Relaxed structures: Pnnm InS(010) on R-3m Sr2NI(0001)

3 cells of InS(010) on 4 of Sr2NI(0001), with [001] along [11-20]; the film is strained by +3.0% and +1.2% in the plane and −0.8% along its normal. The learned potential PET-MAD placed the film on the substrate, for up to three pairs of terminations. DFT then relaxed up to 6 Å on each side of the interface, with the rest of the substrate held and the rest of the film rigid, and the same atoms of each slab alone.

The interface (12 I, 30 In, 12 N, 30 S and 24 Sr atoms), relaxed in r2SCAN+rVV10:
108
Lattice="-2.0014 3.4665 0 -12.0082 -6.9329 0 0 0 64" pbc="T T F"
I -8.04 -2.328 7.429
I -2.035 1.138 7.429
Sr -6.063 -3.501 9.788
Sr -0.059 -0.034 9.788
Sr -9.963 -3.442 9.859
Sr -3.959 0.024 9.859
N -11.991 -4.611 11.128
N -5.987 -1.145 11.128
N -8.026 -4.631 11.171
N -2.022 -1.164 11.171
Sr -12.022 -2.32 12.443
Sr -6.018 1.146 12.443
Sr -7.992 -2.303 12.469
Sr -1.988 1.163 12.469
I -10.007 -3.466 14.982
I -6.004 -3.466 14.982
I -4.003 0 14.982
I 0 0 14.982
Sr -12.008 -4.622 17.524
Sr -8.005 -4.622 17.524
Sr -6.004 -1.155 17.524
Sr -2.001 -1.155 17.524
N -10.007 -5.777 18.838
N -8.005 -2.311 18.838
N -4.003 -2.311 18.838
N -2.001 1.156 18.838
Sr -10.007 -3.466 20.153
Sr -6.004 -3.466 20.153
Sr -4.003 0 20.153
Sr 0 0 20.153
I -12.008 -4.622 22.694
I -8.005 -4.622 22.694
I -6.004 -1.155 22.694
I -2.001 -1.155 22.694
Sr -11.969 -2.375 25.235
Sr -4.038 -2.311 25.199
Sr -1.99 1.152 25.202
Sr -8.032 -2.321 25.255
N -13.974 -3.489 26.416
N -6.052 -3.473 26.533
N -4.045 0.005 26.524
N -9.982 -3.477 26.629
Sr -11.901 -4.796 27.829
Sr -2.097 -1.193 27.825
Sr -6.018 -1.127 27.83
Sr -8.013 -4.601 27.931
S -4.12 -2.309 30
I -1.927 3.044 30.064
I -7.812 -2.084 30.53
S -10.027 -4.819 30.863
In -5.345 -0.649 31.575
S -2.989 0.265 31.695
In -10.301 -2.656 32.016
In -3.182 2.463 32.78
In -5.434 -0.287 34.426
In -9.255 -2.268 34.54
In -13.162 -4.389 34.595
S -10.814 -5.334 34.852
S -6.869 -3.199 34.856
S -3.002 -1.159 34.925
S -9.876 -2.65 36.938
S -5.873 -0.339 36.938
S -1.87 1.972 36.938
In -10.237 -5.174 37.303
In -6.234 -2.863 37.303
In -2.231 -0.552 37.303
In -11.222 -5.807 39.837
In -7.22 -3.496 39.837
In -3.217 -1.185 39.837
S -9.587 -2.554 40.197
S -5.584 -0.243 40.197
S -1.581 2.068 40.197
S -10.587 -5.444 42.248
S -6.585 -3.133 42.248
S -2.582 -0.822 42.248
In -10.221 -2.921 42.607
In -6.218 -0.61 42.607
In -2.216 1.701 42.607
In -13.241 -4.593 45.141
In -9.239 -2.282 45.141
In -5.236 0.029 45.141
S -10.878 -5.536 45.504
S -6.876 -3.225 45.504
S -2.873 -0.914 45.504
S -9.876 -2.65 47.548
S -5.873 -0.339 47.548
S -1.87 1.972 47.548
In -10.237 -5.174 47.913
In -6.234 -2.863 47.913
In -2.231 -0.552 47.913
In -11.222 -5.807 50.448
In -7.22 -3.496 50.448
In -3.217 -1.185 50.448
S -9.587 -2.554 50.807
S -5.584 -0.243 50.807
S -1.581 2.068 50.807
S -10.593 -5.448 52.882
S -6.591 -3.137 52.882
S -2.588 -0.826 52.882
In -10.227 -2.927 53.209
In -6.224 -0.616 53.209
In -2.221 1.695 53.209
In -12.996 -4.521 55.596
In -8.993 -2.21 55.596
In -4.99 0.101 55.596
S -11.145 -5.765 56.61
S -7.143 -3.454 56.61
S -3.14 -1.143 56.61

The strained slab of Pnnm InS(010) alone (30 In and 30 S atoms), relaxed in r2SCAN+rVV10:
60
Lattice="-2.0014 3.4665 0 -12.0082 -6.9329 0 0 0 40.32" pbc="T T F"
S -11.511 -2.037 7.256
S -2.046 -0.406 7.395
S -7.174 -2.213 7.884
In -9.63 -3.274 8.204
In -2.345 1.736 8.503
In -7.474 -0.082 9.199
In -9.521 -2.665 10.921
In -13.236 -4.656 10.978
In -5.314 0.143 10.98
S -10.878 -5.605 11.328
S -2.946 -0.822 11.297
S -7.037 -3.517 11.374
S -9.911 -2.72 13.387
S -5.909 -0.409 13.387
S -1.906 1.902 13.387
In -10.273 -5.243 13.752
In -6.27 -2.932 13.752
In -2.267 -0.621 13.752
In -11.258 -5.877 16.287
In -7.256 -3.566 16.287
In -3.253 -1.255 16.287
S -9.623 -2.623 16.647
S -5.62 -0.312 16.647
S -1.617 1.999 16.647
S -10.623 -5.513 18.698
S -6.621 -3.202 18.698
S -2.618 -0.891 18.698
In -10.257 -2.99 19.057
In -6.254 -0.679 19.057
In -2.252 1.632 19.057
In -13.277 -4.662 21.591
In -9.274 -2.351 21.591
In -5.272 -0.04 21.591
S -10.914 -5.606 21.954
S -6.912 -3.295 21.954
S -2.909 -0.984 21.954
S -9.911 -2.72 23.998
S -5.909 -0.409 23.998
S -1.906 1.902 23.998
In -10.273 -5.243 24.363
In -6.27 -2.932 24.363
In -2.267 -0.621 24.363
In -11.258 -5.877 26.898
In -7.256 -3.566 26.898
In -3.253 -1.255 26.898
S -9.623 -2.623 27.257
S -5.62 -0.312 27.257
S -1.617 1.999 27.257
S -10.629 -5.517 29.331
S -6.627 -3.206 29.331
S -2.624 -0.895 29.331
In -10.263 -2.996 29.658
In -6.26 -0.685 29.658
In -2.257 1.626 29.658
In -13.032 -4.59 32.046
In -9.029 -2.279 32.046
In -5.026 0.032 32.046
S -11.181 -5.834 33.06
S -7.179 -3.523 33.06
S -3.176 -1.212 33.06
